Relaxed surfaces of Hg2InAlGa2S8 (C2)

Miller indices refer to the conventional cell with roughly a = 8.0 Å, b = 10.4 Å, c = 8.0 Å, beta = 90.1°. A slab's termination, or an adsorbate's site, needn't be the most stable one. Unless it was free, the lattice is the bulk crystal's, which may come from another functional.

A (11-2) slab (4 Al, 8 Ga, 8 Hg, 4 In and 32 S atoms), relaxed in r2SCAN with the first 21 atoms held:
56
Lattice="6.559 0 0 3.227 15.008 0 0 0 28.3548" pbc="T T F"
S 6.084 5.717 12.192
S 4.38 13.126 12.25
S 6.834 2.186 12.336
S 4.877 9.578 12.369
Ga 6.471 13.926 12.637
Al 2.47 2.666 12.694
Hg 7.352 10.177 12.699
S 3.484 0.919 13.742
S 2.491 4.564 13.949
S 7.385 12.37 14.035
S 1.949 8.369 14.147
Hg 4.874 5.376 14.407
In 3.21 12.879 14.406
Ga 4.096 9.126 14.466
S 6.047 3.481 15.639
S 4.419 11.079 15.582
S 5.169 7.549 15.725
S 3.212 14.94 15.759
Ga 1.579 4.281 16.026
Hg 2.46 0.532 16.088
Al 7.364 8.029 16.084
S 2.56 8.638 7.177
S 8.637 12.718 7.451
Hg 4.319 9.982 7.935
Ga 3.947 13.562 8.205
S 1.297 0.577 8.556
S 6.062 7.925 8.799
S 6.482 3.883 8.931
S 5.366 11.922 8.875
Ga 8.155 8.673 9.17
Al 7.554 12.392 9.351
Hg 1.701 5.19 9.709
S 8.437 10.597 10.449
Hg 0.207 0.238 10.715
S 2.53 7.188 10.744
S 7.51 14.247 10.651
S 3.513 3.131 10.81
In 4.97 7.503 10.905
Ga 5.685 3.725 10.995
S 1.472 6.237 17.3
S 7.49 9.881 17.371
S 2.469 2.767 17.492
S 6.955 13.758 17.498
In 4.91 3.017 17.766
Hg 3.325 10.746 17.774
Ga 9.127 14.579 17.905
In 3.265 7.043 18.823
Al 5.829 12.776 19.078
S 5.877 1.364 19.229
S 3.617 12.919 19.186
S 4.436 9.073 19.517
Ga 6.713 9.538 19.46
S 4.43 4.956 19.584
Hg 6.324 6.235 20.079
S 7.959 7.845 20.569
S 6.792 11.488 20.557
